Relaxed surfaces of MgZn2F6 (P42/mnm)

Miller indices refer to the conventional cell with roughly a = 4.7 Å, c = 9.3 Å. A slab's termination, or an adsorbate's site, needn't be the most stable one. Unless it was free, the lattice is the bulk crystal's, which may come from another functional.

A (110) slab (48 F, 8 Mg and 16 Zn atoms), relaxed in r2SCAN:
72
Lattice="6.615 0 0 0 9.3 0 0 0 26.8938" pbc="T T F"
F 0 0 7.096
F 0 3.129 7.154
F 0 6.171 7.154
Zn 0 1.552 8.237
Zn 0 7.748 8.237
Mg 0 4.65 8.309
F 2.084 1.53 8.385
F 4.531 1.53 8.385
F 2.055 4.65 8.376
F 4.56 4.65 8.376
F 2.084 7.77 8.385
F 4.531 7.77 8.385
Mg 3.307 0 8.639
Zn 3.307 3.099 8.625
Zn 3.307 6.201 8.625
F 0 0 9.701
F 0 3.146 9.707
F 0 6.154 9.707
F 3.307 0 10.553
F 3.307 3.136 10.586
F 3.307 6.164 10.586
Mg 0 0 11.665
Zn 0 3.104 11.68
Zn 0 6.196 11.68
F 1.301 1.517 11.76
F 5.314 1.517 11.76
F 1.335 4.65 11.788
F 5.28 4.65 11.788
F 1.301 7.783 11.76
F 5.314 7.783 11.76
Zn 3.307 1.547 11.917
Mg 3.307 4.65 11.903
Zn 3.307 7.753 11.917
F 3.307 0 13.211
F 3.307 3.124 13.17
F 3.307 6.176 13.17
F 0 0 13.683
F 0 3.124 13.724
F 0 6.176 13.724
Zn 0 1.547 14.977
Mg 0 4.65 14.991
Zn 0 7.753 14.977
F 2.006 1.517 15.133
F 4.609 1.517 15.133
F 1.973 4.65 15.106
F 4.642 4.65 15.106
F 2.006 7.783 15.133
F 4.609 7.783 15.133
Mg 3.307 0 15.229
Zn 3.307 3.104 15.213
Zn 3.307 6.196 15.213
F 0 0 16.34
F 0 3.136 16.308
F 0 6.164 16.308
F 3.307 0 17.192
F 3.307 3.146 17.186
F 3.307 6.154 17.186
Mg 0 0 18.255
Zn 0 3.099 18.268
Zn 0 6.201 18.268
F 1.224 1.53 18.509
F 5.391 1.53 18.509
F 1.253 4.65 18.518
F 5.362 4.65 18.518
F 1.224 7.77 18.509
F 5.391 7.77 18.509
Mg 3.307 4.65 18.585
Zn 3.307 1.552 18.656
Zn 3.307 7.748 18.656
F 3.307 3.129 19.74
F 3.307 6.171 19.74
F 3.307 0 19.798

A (100) slab (36 F, 6 Mg and 12 Zn atoms), relaxed in r2SCAN:
54
Lattice="4.6775 0 0 0 9.3 0 0 0 27.8885" pbc="T T F"
F 1.673 0 7.058
F 1.662 3.123 7.122
F 1.662 6.177 7.122
Zn 2.236 1.55 8.055
Mg 2.267 4.65 8.115
Zn 2.236 7.75 8.055
F 3.34 0 8.923
F 3.346 3.131 8.925
F 3.346 6.169 8.925
F 0.956 4.65 9.546
F 0.926 1.515 9.564
F 0.926 7.785 9.564
Mg 4.631 0 10.42
Zn 4.637 3.098 10.44
Zn 4.637 6.202 10.44
F 3.689 1.515 11.314
F 3.67 4.65 11.344
F 3.689 7.785 11.314
F 1.326 0 11.865
F 1.358 3.129 11.886
F 1.358 6.171 11.886
Zn 2.293 1.545 12.772
Mg 2.296 4.65 12.776
Zn 2.293 7.755 12.772
F 3.252 0 13.69
F 3.23 3.127 13.664
F 3.23 6.173 13.664
F 0.891 1.523 14.224
F 0.913 4.65 14.198
F 0.891 7.777 14.224
Mg 4.635 0 15.112
Zn 4.631 3.105 15.117
Zn 4.631 6.195 15.117
F 3.697 1.521 16.003
F 3.664 4.65 16.024
F 3.697 7.779 16.003
F 1.332 0 16.545
F 1.351 3.135 16.574
F 1.351 6.165 16.574
Zn 2.299 1.552 17.449
Zn 2.299 7.748 17.449
Mg 2.292 4.65 17.468
F 3.294 0 18.343
F 3.265 3.135 18.325
F 3.265 6.164 18.325
F 1.007 1.519 18.964
F 1.001 4.65 18.965
F 1.007 7.781 18.964
Mg 4.605 0 19.773
Zn 4.575 3.1 19.834
Zn 4.575 6.2 19.834
F 4 1.527 20.767
F 4.012 4.65 20.831
F 4 7.773 20.767

A (101) slab (36 F, 6 Mg and 12 Zn atoms), relaxed in r2SCAN:
54
Lattice="4.6775 0 0 0 10.41 0 0 0 25.6764" pbc="T T F"
F 0.696 5.1 7.116
F 1.643 10.305 7.116
F 3.564 1.958 7.233
F 3.452 7.163 7.233
Zn 4.575 3.462 7.508
Zn 2.442 8.667 7.508
Mg 2.391 1.045 8.546
Mg 4.626 6.25 8.546
F 1.346 2.733 8.603
F 0.992 7.938 8.603
F 3.547 4.592 8.8
F 3.469 9.797 8.8
F 1.065 0.362 9.939
F 1.273 5.567 9.939
F 3.344 2.018 10.061
Zn 2.292 3.785 10.098
F 3.672 7.223 10.061
Zn 0.047 8.99 10.098
Zn 0.014 1.329 11.414
F 0.936 3.142 11.379
Zn 2.325 6.534 11.414
F 1.403 8.347 11.379
F 3.289 4.762 11.575
F 3.727 9.967 11.575
F 1.39 0.66 12.749
F 0.949 5.865 12.749
Mg 0 4.105 12.838
Mg 2.339 9.31 12.838
F 3.729 2.345 12.928
F 3.288 7.55 12.928
F 1.388 3.447 14.101
F 0.951 8.652 14.101
Zn 2.352 1.675 14.262
F 3.742 5.068 14.297
Zn 4.664 6.88 14.262
F 3.275 10.273 14.297
F 1.005 0.986 15.615
Zn 2.386 4.425 15.578
F 1.333 6.191 15.615
Zn 4.631 9.63 15.578
F 3.404 2.643 15.738
F 3.612 7.848 15.738
F 1.131 3.617 16.876
F 1.208 8.822 16.876
F 3.685 0.272 17.074
Mg 0.052 1.959 17.13
F 3.331 5.477 17.074
Mg 2.287 7.164 17.13
Zn 0.103 4.748 18.168
Zn 2.236 9.953 18.168
F 1.225 1.047 18.443
F 1.114 6.252 18.443
F 3.982 3.109 18.561
F 3.034 8.314 18.561

A (201) slab (60 F, 10 Mg and 20 Zn atoms), relaxed in r2SCAN:
90
Lattice="4.6775 0 0 0 19.179 0 0 0 27.0406" pbc="T T F"
F 1.732 2.69 7.195
Zn 2.429 1.109 7.933
F 1.651 5.704 7.891
F 3.428 18.752 7.949
F 0.661 16.651 8.261
Mg 2.273 4.035 8.521
F 1.724 8.692 8.534
F 3.459 2.493 8.964
F 3.537 13.597 9.045
Zn 4.562 15.11 8.987
F 0.952 0.615 9.112
Zn 2.265 6.983 9.204
F 1.516 11.623 9.376
Mg 4.605 18.081 9.404
F 3.385 5.268 9.64
F 1.016 3.622 9.925
Zn 2.249 9.941 9.902
F 3.531 16.514 10.01
F 1.328 14.63 10.212
Zn 4.665 1.901 10.427
F 3.375 8.229 10.393
Mg 2.376 12.916 10.505
F 3.638 0.175 10.692
F 0.959 6.624 10.677
F 1.249 17.722 10.905
F 3.381 11.232 11.043
Zn 4.658 4.905 11.154
F 0.971 9.507 11.375
Zn 2.264 15.972 11.418
F 3.683 3.183 11.642
F 1.377 1.556 11.772
F 3.309 14.228 11.771
Mg 4.649 7.88 11.879
F 1.019 12.588 12.01
Zn 2.288 18.957 12.163
F 3.691 6.201 12.369
Zn 0.008 10.884 12.521
F 1.36 4.507 12.565
F 3.247 17.261 12.67
F 0.905 15.639 12.811
Mg 2.303 2.808 13.018
F 3.696 9.152 13.052
Zn 4.661 13.855 13.217
F 1.335 7.524 13.298
F 3.249 1.095 13.437
F 0.911 18.601 13.603
F 3.674 12.172 13.743
Zn 2.322 5.841 13.824
F 1.357 10.543 13.988
Mg 4.642 16.888 14.023
F 3.244 4.057 14.23
F 0.908 2.435 14.371
Zn 2.347 8.812 14.519
F 3.699 15.189 14.475
F 1.352 13.494 14.672
Zn 4.627 0.739 14.878
F 3.358 7.108 15.03
Mg 2.31 11.816 15.162
F 0.97 5.468 15.269
F 3.716 18.14 15.269
F 1.344 16.513 15.399
Zn 4.603 3.724 15.623
F 3.309 10.188 15.666
Zn 2.319 14.791 15.887
F 1.042 8.464 15.997
F 3.587 1.974 16.136
F 1.299 0.342 16.349
F 3.297 13.072 16.364
Mg 0.037 6.78 16.536
F 1.036 11.467 16.648
Zn 2.326 17.795 16.613
F 3.667 5.066 16.828
F 1.192 3.182 17.031
Zn 4.588 9.755 17.139
F 3.355 16.074 17.116
F 1.046 14.428 17.4
Mg 2.266 1.615 17.637
F 3.855 8.073 17.664
Zn 4.604 12.713 17.836
F 3.29 19.081 17.928
F 1.198 6.099 17.996
Zn 2.223 4.586 18.054
F 1.12 17.203 18.077
F 4.062 11.003 18.506
Mg 4.612 15.661 18.52
F 2.999 3.045 18.78
F 1.089 0.943 19.091
F 3.99 13.992 19.15
Zn 0.09 18.586 19.108
F 4.07 17.006 19.846
